Relaxed point defects in PaCa2N3 (C2/c)

Each is one defect in a periodic cell, named by the atoms that it adds and removes. Nearby atoms may have rearranged, and its site needn't be the most stable one. Unless it was free, the lattice is the bulk crystal's, which may come from another functional.

One N vacancy (Ca20N29Pa10), relaxed in r2SCAN:
59
Lattice="-8.2346 0 5.7067 0 10.4526 0 -7.0422 -15.679 -5.7099" pbc="T T T"
Pa -7.637 -4.397 -4.361
Ca -7.586 -11.305 -4.299
Ca -7.575 -7.879 -4.285
N -6.317 -9.725 -2.888
N -9.627 -7.841 -2.854
N -3.525 -7.838 -2.857
N -9.367 -4.479 -2.924
N -9.881 -11.2 -2.803
N -6.836 -5.954 -2.823
N -3.785 -0.747 -2.787
Ca -2.497 0.866 -1.467
Pa -11.695 -11.367 -1.433
Ca -8.618 -9.595 -1.432
Ca -11.683 -7.828 -1.422
Ca -5.578 -7.8 -1.426
Pa -8.63 -6.145 -1.427
Ca -11.694 -4.371 -1.426
Ca -5.567 -4.374 -1.412
Ca -8.677 -2.594 -1.407
Ca -2.526 -2.598 -1.425
Pa -2.529 4.307 -1.435
Pa -5.515 -0.83 -1.35
N -10.427 -5.962 -0.06
N -1.284 -0.772 -0.07
N -4.329 4.498 -0.063
N -13.496 -11.208 -0.038
N -13.752 -7.849 -0.009
N -14.038 -4.505 0.045
N -7.891 -4.471 0.034
N -10.694 -2.613 -0.002
N -4.591 -2.583 -0.011
N -7.35 -0.721 -0.049
N -7.636 2.622 0.005
N -1.52 2.583 0.01
N -10.96 -9.717 0.055
N -4.826 0.772 0.068
N -1.782 5.954 0.061
Pa -12.757 -9.534 1.422
Ca -9.705 -7.851 1.418
Ca -12.769 -6.083 1.427
Pa -9.693 -4.312 1.428
Ca -12.711 -2.632 1.402
Ca -6.639 -2.625 1.414
Ca -9.693 -0.855 1.422
Pa -6.654 0.95 1.45
Ca -3.584 2.598 1.424
Ca -6.643 4.377 1.429
Pa -3.582 6.146 1.433
Ca -3.614 -0.866 1.466
N -11.507 -4.479 2.798
N -8.692 -2.618 2.846
N -8.451 0.733 2.807
N -5.379 5.966 2.8
N -5.894 -0.733 2.898
N -5.653 2.618 2.859
N -8.966 4.486 2.905
Pa -7.691 -0.95 4.256
Ca -7.706 2.625 4.291
Ca -7.702 6.075 4.277
